Relaxed surfaces of Hf3TaC4 (Cmmm)

Miller indices refer to the conventional cell with roughly a = 6.5 Å, b = 9.2 Å, c = 3.2 Å. A slab's termination, or an adsorbate's site, needn't be the most stable one. Unless it was free, the lattice is the bulk crystal's, which may come from another functional.

A (201) slab (16 C, 12 Hf and 4 Ta atoms), relaxed in RPBE:
32
Lattice="6.5411 0 0 0.0084 6.5411 0 0 0 22.0083" pbc="T T F"
C 3.303 3.299 7.542
C 6.508 3.301 7.51
C 3.31 6.504 7.51
C 6.512 6.503 7.496
Hf 1.638 1.636 7.621
Hf 4.904 1.634 7.596
Hf 1.64 4.902 7.596
Ta 4.908 4.902 7.718
C 4.883 1.659 9.829
C 1.665 4.881 9.829
C 4.892 4.886 9.808
Hf 0.01 0.01 9.879
Hf 3.264 0.007 9.872
C 1.659 1.657 9.856
Hf 0.012 3.264 9.872
Ta 3.261 3.257 9.879
Hf 4.903 1.645 12.136
Ta 1.653 1.651 12.129
Hf 1.651 4.901 12.136
Hf 4.904 4.898 12.13
C 0.023 0.023 12.2
C 3.249 0.028 12.179
C 0.032 3.249 12.179
C 3.255 3.251 12.152
Ta 0.007 0.007 14.29
Hf 3.275 0.006 14.412
Hf 0.01 3.275 14.412
Hf 3.276 3.272 14.388
C 1.611 1.609 14.466
C 4.947 1.607 14.499
C 1.613 4.945 14.499
C 4.952 4.946 14.513

A (201) slab with H added as an adsorbate (16 C, 1 H, 12 Hf and 4 Ta atoms), relaxed in RPBE with the first 16 atoms held:
33
Lattice="6.5411 0 0 0.0084 6.5411 0 0 0 22.0083" pbc="T T F"
C 6.512 6.503 6.246
Hf 4.904 1.634 6.346
C 3.303 3.299 6.292
C 6.508 3.301 6.26
Hf 1.64 4.902 6.346
C 3.31 6.504 6.26
Hf 1.638 1.636 6.371
Ta 4.908 4.902 6.468
Hf 0.01 0.01 8.629
Hf 3.264 0.007 8.622
C 1.659 1.657 8.606
C 4.883 1.659 8.579
Hf 0.012 3.264 8.622
Ta 3.261 3.257 8.629
C 1.665 4.881 8.579
C 4.892 4.886 8.558
C 3.258 0.024 10.933
Hf 4.904 1.647 10.879
Ta 1.655 1.653 10.854
C 0.028 3.258 10.933
C 3.264 3.261 10.9
Hf 1.653 4.902 10.879
Hf 4.904 4.898 10.885
C 0.019 0.019 10.952
Ta 0.063 0.063 13.024
Hf 3.256 0.034 13.135
Hf 3.247 3.242 13.114
Hf 0.037 3.257 13.135
C 1.616 1.615 13.239
C 4.958 1.615 13.245
C 1.62 4.958 13.245
C 4.954 4.949 13.326
H 4.853 4.823 14.442
